Relaxed structures from a DFT study of the reaction N-H* + SiMe3(NMe2) → N-SiMe3* + HNMe2 (first ligand exchange) on β-Si3N4(0001) with 6.0 NH2 and 6.0 NH per nm²

They can include metastable forms and reference structures, such as a clean host or a free molecule. Learned potentials proposed many of the starting structures, and made any amorphous part.

A slab (C3H53N69Si46), relaxed in r2SCAN+rVV10 with the first 60 atoms held:
171
Lattice="13.1581 0 0 -6.5791 11.3953 0 0 0 27.5" pbc="T T F"
H 10.907 0.976 6
H 6.859 1.361 6
H 1.971 1.461 6
H 4.328 4.775 6
H 0.28 5.159 6
H 8.55 5.26 6
H -2.251 8.573 6
H 6.859 8.958 6
H 1.971 9.058 6
H 4.546 1.866 6.36
H -0.657 2.727 6.36
H 9.269 3.005 6.359
H -2.033 5.664 6.36
H 5.922 6.525 6.36
H 2.689 6.803 6.359
H 4.546 9.463 6.36
H -0.657 10.323 6.36
H -3.89 10.602 6.359
N 8.772 0 7.197
Si 10.487 0.212 7.197
Si 7.731 1.379 7.197
Si 1.52 2.207 7.197
N -0.203 2.392 7.197
N 4.609 2.426 7.197
N 8.752 2.779 7.197
N 2.193 3.798 7.197
Si 3.908 4.011 7.197
Si 1.152 5.177 7.197
Si 8.099 6.006 7.197
N -1.97 6.225 7.197
N 6.376 6.191 7.197
N 2.173 6.577 7.197
N -4.386 7.597 7.197
Si -2.672 7.809 7.197
Si 7.731 8.975 7.197
Si 1.52 9.804 7.197
N -0.203 9.989 7.197
N 4.609 10.023 7.197
N -4.406 10.375 7.197
N 4.386 0 8.649
N 10.985 1.02 8.649
N 1.97 1.372 8.649
N 6.783 1.406 8.649
Si 5.059 1.591 8.649
Si -1.152 2.42 8.649
Si 9.251 3.586 8.649
N -2.193 3.799 8.649
N 4.406 4.818 8.649
N 0.203 5.205 8.649
N 8.549 5.171 8.649
Si -1.52 5.389 8.649
Si 5.427 6.218 8.649
Si 2.672 7.384 8.649
N 4.386 7.597 8.649
N -2.173 8.617 8.649
N 1.97 8.969 8.649
N 6.782 9.003 8.649
Si 5.059 9.188 8.649
Si -1.152 10.017 8.649
Si -3.908 11.183 8.649
Si 10.492 0.2 10.103
Si 7.738 1.389 10.102
Si 1.505 2.207 10.102
N -0.22 2.39 10.096
N 4.617 2.414 10.092
N 8.761 2.791 10.093
N 2.193 3.799 10.13
Si 3.914 3.999 10.1
Si 1.159 5.189 10.101
Si 8.086 6.006 10.102
N -1.962 6.211 10.094
N 6.361 6.191 10.094
N 2.181 6.592 10.094
N -4.385 7.597 10.131
Si -2.664 7.798 10.103
Si 7.738 8.987 10.101
Si 1.505 9.801 10.109
N -0.219 9.988 10.094
N 4.617 10.009 10.096
N -4.399 10.388 10.093
N 2.192 11.392 10.135
N 4.384 0.001 11.641
N 10.988 0.998 11.56
N 1.949 1.374 11.556
N 6.795 1.424 11.554
Si 5.076 1.586 11.552
Si -1.165 2.405 11.558
Si 9.247 3.6 11.554
N -2.193 3.796 11.647
N 4.412 4.801 11.555
N 0.215 5.218 11.555
N 8.533 5.174 11.555
Si -1.505 5.383 11.555
Si 5.418 6.207 11.556
Si 2.668 7.401 11.555
N -2.164 8.599 11.557
N 1.942 8.97 11.571
N 6.796 9.018 11.557
Si 5.076 9.185 11.558
Si -1.164 10.009 11.555
Si -3.912 11.198 11.554
N 4.387 7.598 11.652
N -0.158 2.417 12.939
N 4.553 2.448 12.93
N 8.755 2.724 12.934
N -2.017 6.248 12.936
N 6.425 6.22 12.937
N 2.198 6.496 12.933
N -0.164 10.041 12.935
N 4.556 10.05 12.94
N -4.399 10.32 12.936
Si 10.47 0.23 13.027
Si 7.718 1.368 13.023
Si 1.535 2.202 13.021
Si 3.895 4.019 13.012
Si 1.141 5.148 13.016
Si 8.121 6.006 13.019
Si -2.676 7.822 13.02
Si 7.731 8.958 13.017
Si 1.526 9.812 13.044
N 8.767 0.004 13.205
N 2.193 3.791 13.184
N -4.381 7.595 13.182
H 4.138 1.813 13.612
H 9.508 2.685 13.619
H -0.5 3.089 13.624
H -2.43 5.615 13.621
H 2.986 6.39 13.575
H 6.09 6.902 13.616
H 4.172 9.412 13.632
H -3.644 10.28 13.62
H -0.511 10.718 13.614
H 1.838 7.903 14.18
N 10.914 1.134 14.429
N 6.698 1.327 14.409
N 2.097 1.372 14.429
N 4.34 4.926 14.419
N 0.139 5.09 14.421
N 8.678 5.173 14.426
N -2.226 8.719 14.429
N 1.975 8.89 14.42
N 6.729 8.888 14.422
H 6.028 2.073 14.52
H 5.322 5.132 14.538
H -0.519 5.847 14.543
H 1.782 0.423 14.571
H 11.89 1.341 14.583
H 8.36 4.225 14.565
H -1.243 8.922 14.551
H 6.074 9.642 14.564
H 10.444 0.868 15.281
H 7.141 1.081 15.281
H 2.041 1.912 15.281
H 3.928 4.587 15.278
H 0.641 4.908 15.279
H 8.625 5.711 15.28
H -2.644 8.387 15.287
H 7.219 8.668 15.278
Si 2.212 9.089 16.113
H 4.471 10.14 16.146
H 4.596 8.381 16.184
H 8.433 0.122 16.508
H 2.015 6.661 16.517
H 0.305 10.656 16.513
C 4.025 9.232 16.565
H 0.454 7.45 16.754
C 1.353 10.596 16.817
C 1.528 7.549 16.931
H 4.155 9.272 17.65
H 1.385 10.563 17.909
H 1.697 7.55 18.011

A slab (C3H53N69Si46), relaxed in r2SCAN+rVV10 with the first 60 atoms held:
171
Lattice="13.1581 0 0 -6.5791 11.3953 0 0 0 27.5" pbc="T T F"
H 10.907 0.976 6
H 6.859 1.361 6
H 1.971 1.461 6
H 4.328 4.775 6
H 0.28 5.159 6
H 8.55 5.26 6
H -2.251 8.573 6
H 6.859 8.958 6
H 1.971 9.058 6
H 4.546 1.866 6.36
H -0.657 2.727 6.36
H 9.268 3.005 6.359
H -2.033 5.664 6.36
H 5.922 6.525 6.36
H 2.69 6.803 6.359
H 4.546 9.463 6.36
H -0.657 10.323 6.36
H -3.89 10.602 6.359
N 8.772 0 7.197
Si 10.487 0.212 7.197
Si 7.731 1.378 7.197
Si 1.52 2.207 7.197
N -0.203 2.392 7.197
N 4.609 2.426 7.197
N 8.752 2.779 7.197
N 2.193 3.798 7.197
Si 3.908 4.011 7.197
Si 1.152 5.177 7.197
Si 8.099 6.006 7.197
N -1.97 6.225 7.197
N 6.376 6.19 7.197
N 2.173 6.577 7.197
N -4.386 7.597 7.197
Si -2.672 7.809 7.197
Si 7.731 8.975 7.197
Si 1.52 9.804 7.197
N -0.203 9.989 7.197
N 4.609 10.023 7.197
N -4.406 10.375 7.197
N 4.386 0 8.649
N 10.985 1.02 8.649
N 1.97 1.372 8.649
N 6.782 1.406 8.649
Si 5.059 1.591 8.649
Si -1.152 2.42 8.649
Si 9.251 3.586 8.649
N -2.193 3.798 8.649
N 4.406 4.818 8.649
N 0.203 5.205 8.649
N 8.549 5.171 8.649
Si -1.52 5.39 8.649
Si 5.427 6.218 8.649
Si 2.672 7.384 8.649
N 4.386 7.597 8.649
N -2.173 8.617 8.649
N 1.97 8.969 8.649
N 6.782 9.003 8.649
Si 5.059 9.188 8.649
Si -1.152 10.017 8.649
Si -3.908 11.183 8.649
Si 10.492 0.2 10.103
Si 7.738 1.389 10.102
Si 1.505 2.207 10.102
N -0.22 2.39 10.096
N 4.617 2.414 10.093
N 8.761 2.79 10.093
N 2.193 3.799 10.132
Si 3.914 3.998 10.101
Si 1.159 5.189 10.101
Si 8.086 6.007 10.102
N -1.963 6.211 10.095
N 6.36 6.191 10.095
N 2.181 6.591 10.095
N -4.386 7.597 10.132
Si -2.664 7.798 10.103
Si 7.738 8.987 10.101
Si 1.505 9.801 10.109
N -0.219 9.988 10.094
N 4.617 10.009 10.096
N -4.399 10.388 10.093
N 2.192 11.393 10.136
N 4.384 0.002 11.641
N 10.988 0.999 11.56
N 1.949 1.374 11.556
N 6.795 1.423 11.555
Si 5.076 1.586 11.553
Si -1.165 2.405 11.558
Si 9.246 3.6 11.554
N -2.193 3.796 11.647
N 4.411 4.801 11.556
N 0.215 5.218 11.555
N 8.532 5.174 11.555
Si -1.506 5.383 11.555
Si 5.418 6.206 11.556
Si 2.668 7.402 11.555
N -2.164 8.599 11.557
N 1.942 8.971 11.572
N 6.796 9.018 11.557
Si 5.076 9.186 11.558
Si -1.164 10.009 11.555
Si -3.912 11.199 11.554
N 4.387 7.598 11.652
N -0.158 2.418 12.938
N 4.554 2.449 12.931
N 8.755 2.724 12.935
N -2.016 6.248 12.936
N 6.425 6.219 12.938
N 2.197 6.496 12.932
N -0.163 10.04 12.935
N 4.557 10.051 12.941
N -4.398 10.32 12.936
Si 10.47 0.231 13.027
Si 7.717 1.367 13.024
Si 1.535 2.202 13.021
Si 3.895 4.019 13.014
Si 1.141 5.148 13.016
Si 8.12 6.006 13.019
Si -2.676 7.822 13.02
Si 7.732 8.958 13.016
Si 1.526 9.812 13.045
N 8.767 0.003 13.206
N 2.192 3.791 13.184
N -4.38 7.595 13.182
H 4.142 1.814 13.615
H 9.509 2.686 13.619
H -0.5 3.09 13.624
H -2.429 5.616 13.621
H 2.983 6.393 13.577
H 6.089 6.902 13.617
H 4.174 9.411 13.633
H -3.642 10.278 13.618
H -0.514 10.711 13.617
H 1.831 7.901 14.18
N 10.915 1.137 14.428
N 6.698 1.327 14.411
N 2.095 1.37 14.428
N 4.335 4.928 14.422
N 0.139 5.092 14.422
N 8.678 5.173 14.427
N -2.227 8.72 14.428
N 1.972 8.887 14.421
N 6.732 8.888 14.422
H 6.034 2.078 14.524
H 5.317 5.133 14.545
H -0.521 5.847 14.545
H 1.787 0.418 14.562
H 11.892 1.341 14.58
H 8.361 4.224 14.565
H -1.245 8.918 14.558
H 6.076 9.642 14.565
H 10.448 0.868 15.281
H 7.145 1.083 15.282
H 2.03 1.904 15.284
H 3.921 4.586 15.278
H 0.641 4.906 15.279
H 8.622 5.71 15.281
H -2.655 8.396 15.285
H 7.221 8.666 15.278
Si 2.231 9.08 16.111
H 4.484 10.152 16.124
H 4.617 8.395 16.164
H 8.42 0.105 16.499
H 2.108 6.648 16.518
C 4.045 9.244 16.547
H 0.304 10.617 16.537
H 0.521 7.386 16.753
C 1.357 10.575 16.824
C 1.592 7.521 16.929
H 4.183 9.286 17.631
H 1.41 10.554 17.916
H 1.762 7.53 18.008

A slab (C3H53N69Si46), relaxed in r2SCAN+rVV10 with the first 60 atoms held:
171
Lattice="13.1581 0 0 -6.5791 11.3953 0 0 0 27.5" pbc="T T F"
H 10.907 0.976 6
H 6.859 1.361 6
H 1.971 1.461 6
H 4.328 4.775 6
H 0.28 5.159 6
H 8.55 5.26 6
H -2.251 8.573 6
H 6.859 8.958 6
H 1.971 9.058 6
H 4.546 1.866 6.36
H -0.657 2.727 6.36
H 9.269 3.005 6.359
H -2.033 5.664 6.36
H 5.922 6.525 6.36
H 2.689 6.803 6.359
H 4.546 9.463 6.36
H -0.657 10.323 6.36
H -3.89 10.602 6.359
N 8.772 0 7.197
Si 10.487 0.212 7.197
Si 7.731 1.379 7.197
Si 1.52 2.207 7.197
N -0.203 2.392 7.197
N 4.609 2.426 7.197
N 8.752 2.779 7.197
N 2.193 3.798 7.197
Si 3.908 4.011 7.197
Si 1.152 5.177 7.197
Si 8.099 6.006 7.197
N -1.97 6.225 7.197
N 6.376 6.191 7.197
N 2.173 6.577 7.197
N -4.386 7.597 7.197
Si -2.672 7.809 7.197
Si 7.731 8.975 7.197
Si 1.52 9.804 7.197
N -0.203 9.989 7.197
N 4.609 10.023 7.197
N -4.406 10.375 7.197
N 4.386 0 8.649
N 10.985 1.02 8.649
N 1.97 1.372 8.649
N 6.783 1.406 8.649
Si 5.059 1.591 8.649
Si -1.152 2.42 8.649
Si 9.251 3.586 8.649
N -2.193 3.799 8.649
N 4.406 4.818 8.649
N 0.203 5.205 8.649
N 8.549 5.171 8.649
Si -1.52 5.389 8.649
Si 5.427 6.218 8.649
Si 2.672 7.384 8.649
N 4.386 7.597 8.649
N -2.173 8.617 8.649
N 1.97 8.969 8.649
N 6.782 9.003 8.649
Si 5.059 9.188 8.649
Si -1.152 10.017 8.649
Si -3.908 11.183 8.649
Si 10.492 0.2 10.103
Si 7.738 1.389 10.102
Si 1.505 2.207 10.102
N -0.22 2.39 10.095
N 4.617 2.414 10.093
N 8.761 2.79 10.093
N 2.193 3.798 10.131
Si 3.914 3.999 10.101
Si 1.159 5.189 10.101
Si 8.086 6.006 10.102
N -1.962 6.211 10.094
N 6.361 6.191 10.094
N 2.181 6.592 10.094
N -4.386 7.597 10.132
Si -2.664 7.798 10.103
Si 7.738 8.987 10.101
Si 1.505 9.801 10.109
N -0.219 9.988 10.094
N 4.617 10.009 10.096
N -4.399 10.388 10.093
N 2.193 11.392 10.136
N 4.384 0.002 11.641
N 10.988 0.998 11.56
N 1.949 1.373 11.556
N 6.796 1.423 11.554
Si 5.076 1.586 11.552
Si -1.165 2.405 11.558
Si 9.247 3.6 11.554
N -2.193 3.796 11.647
N 4.412 4.801 11.555
N 0.215 5.218 11.554
N 8.532 5.173 11.555
Si -1.506 5.383 11.554
Si 5.418 6.207 11.556
Si 2.668 7.401 11.554
N -2.164 8.599 11.557
N 1.942 8.97 11.571
N 6.796 9.018 11.557
Si 5.077 9.185 11.558
Si -1.164 10.009 11.555
Si -3.912 11.198 11.553
N 4.387 7.598 11.652
N -0.158 2.418 12.938
N 4.554 2.449 12.931
N 8.756 2.723 12.934
N -2.017 6.248 12.936
N 6.425 6.22 12.937
N 2.197 6.496 12.932
N -0.163 10.04 12.935
N 4.556 10.05 12.941
N -4.398 10.32 12.936
Si 10.47 0.23 13.027
Si 7.718 1.367 13.023
Si 1.535 2.201 13.021
Si 3.895 4.019 13.014
Si 1.141 5.148 13.016
Si 8.12 6.006 13.019
Si -2.676 7.822 13.02
Si 7.732 8.958 13.016
Si 1.527 9.812 13.044
N 8.767 0.003 13.205
N 2.192 3.79 13.184
N -4.38 7.595 13.182
H 4.142 1.815 13.615
H 9.51 2.683 13.618
H -0.499 3.093 13.623
H -2.432 5.616 13.62
H 2.985 6.389 13.575
H 6.091 6.903 13.616
H 4.167 9.411 13.63
H -3.642 10.278 13.618
H -0.513 10.713 13.616
H 1.84 7.9 14.172
N 10.915 1.137 14.428
N 6.698 1.327 14.411
N 2.096 1.37 14.428
N 4.335 4.929 14.42
N 0.138 5.091 14.42
N 8.678 5.173 14.426
N -2.226 8.72 14.428
N 1.975 8.886 14.418
N 6.73 8.888 14.421
H 6.034 2.079 14.521
H 5.317 5.137 14.543
H -0.524 5.844 14.54
H 1.787 0.419 14.563
H 11.892 1.343 14.575
H 8.365 4.223 14.562
H -1.243 8.92 14.552
H 6.069 9.639 14.558
H 10.456 0.857 15.283
H 7.149 1.09 15.281
H 2.032 1.905 15.283
H 3.921 4.591 15.278
H 0.639 4.909 15.279
H 8.623 5.708 15.281
H -2.65 8.394 15.286
H 7.218 8.672 15.279
Si 2.223 9.072 16.11
H 4.602 8.365 16.159
H 4.486 10.124 16.157
H 8.434 0.102 16.493
H 2.073 6.642 16.524
H 0.31 10.628 16.523
C 4.037 9.211 16.558
H 0.489 7.395 16.724
C 1.362 10.577 16.817
C 1.556 7.521 16.922
H 4.171 9.228 17.644
H 1.408 10.556 17.909
H 1.704 7.532 18.004
